Relaxed crystal structures

TaFe (R-3m), relaxed in r2SCAN:
{"group": "R-3m", "cell": {"a": 4.911, "c": 54.35}, "sites": [["Ta", "3a", 0, 0, 0], ["Ta", "6c", 0, 0, 0.0849], ["Ta", "6c", 0, 0, 0.174], ["Ta", "6c", 0, 0, 0.2253], ["Ta", "6c", 0, 0, 0.273], ["Ta", "6c", 0, 0, 0.3254], ["Ta", "6c", 0, 0, 0.4176], ["Fe", "3b", 0, 0, 0.5], ["Fe", "18h", 0.1642, 0.8358, 0.6273], ["Fe", "18h", 0.1675, 0.8325, 0.5368]]}

TaFePt2 (I4/mmm), relaxed in r2SCAN:
{"group": "I4/mmm", "cell": {"a": 3.88, "c": 7.907}, "sites": [["Ta", "2a", 0, 0, 0], ["Fe", "2b", 0, 0, 0.5], ["Pt", "4d", 0, 0.5, 0.25]]}

Ta2Fe3Ga (P63/mmc), relaxed in r2SCAN:
{"group": "P6_3/mmc", "cell": {"a": 4.842, "c": 8.072}, "sites": [["Ta", "4f", "1/3", "2/3", 0.0645], ["Fe", "6h", 0.828, 0.656, 0.25], ["Ga", "2a", 0, 0, 0]]}
